Relaxed crystal structures

Bi2O3 (P21/c), no spin, relaxed in r2SCAN:
{"group": "P2_1/c", "cell": {"a": 7.101, "b": 6.647, "c": 8.695, "beta": 123.87}, "sites": [["Bi", "4e", 1.0079, 0.263, 0.1197], ["Bi", "4e", 0.4516, 0.2126, 0.1031], ["O", "4e", 0.1165, 0.1264, 0.4416], ["O", "4e", 0.3249, 0.0901, 0.8335], ["O", "4e", 0.7522, -0.0299, 0.8477]]}

Bi2O3 (Pna21), relaxed in r2SCAN:
{"group": "Pna2_1", "cell": {"a": 6.509, "b": 5.945, "c": 8.763}, "sites": [["Bi", "4a", 0.0296, 0.9866, 0.255], ["Bi", "4a", 0.481, 0.0014, 0.0109], ["O", "4a", 0.4206, 0.1806, 0.222], ["O", "4a", 0.3365, 0.6962, 0.101], ["O", "4a", 0.323, 0.6006, 0.4414]]}

Bi2O3 (Pmc21), no spin, relaxed in r2SCAN:
{"group": "Pmc2_1", "cell": {"a": 7.591, "b": 6.966, "c": 6.038}, "sites": [["Bi", "2a", 0, 0.3247, 0.0219], ["Bi", "4c", 0.2692, 0.8279, -0.0198], ["Bi", "2b", 0.5, 0.3141, 0], ["O", "2a", 0, 0.2341, 0.3635], ["O", "4c", 0.1957, 0.8803, 0.4078], ["O", "2b", 0.5, 0.077, 0.2424], ["O", "4c", 0.2954, 0.4187, 0.2179]]}

Bi2O3 (Cmc21), relaxed in r2SCAN:
{"group": "Cmc2_1", "cell": {"a": 3.464, "b": 10.843, "c": 8.774}, "sites": [["Bi", "4a", 0, 0.2532, 0.3], ["Bi", "4a", 0, 1.017, 0.0048], ["O", "4a", 0, 0.8896, 0.2826], ["O", "4a", 0, 0.6649, 0.0206], ["O", "4a", 0, 0.6101, 0.4077]]}

Bi2O3 (I-43d), no spin, relaxed in r2SCAN:
{"group": "I-43d", "cell": {"a": 9.566}, "sites": [["Bi", "16c", 0.0656, 0.0656, 0.0656], ["O", "24d", 0.1611, 0, 0.25]]}
